Relaxed point defects in ScMg5 (P-3m1)

Each is one defect in a periodic cell, named by the atoms that it adds and removes. Nearby atoms may have rearranged, and its site needn't be the most stable one. Unless it was free, the lattice is the bulk crystal's, which may come from another functional.

One interstitial H atom (HMg10Sc2), relaxed in r2SCAN with the lattice free:
13
Lattice="5.0255 -0.0029 -0.0195 2.5153 -4.3594 -0.0014 7.5901 -4.338 -12.5663" pbc="T T T"
Sc 12.599 -4.406 -12.584
Mg 10.084 -5.869 -11.323
Mg 12.605 -7.336 -10.802
Mg 7.479 -4.511 -9.477
Mg 10.04 -5.882 -8.114
H 8.135 -3.449 -7.919
Mg 4.994 -2.946 -7.487
Sc 7.492 -4.415 -6.324
Mg 10.002 -5.862 -5.049
Mg 4.977 -2.963 -4.448
Mg 7.496 -4.433 -3.154
Mg 2.488 -1.52 -1.827
Mg 5.006 -2.972 -1.27
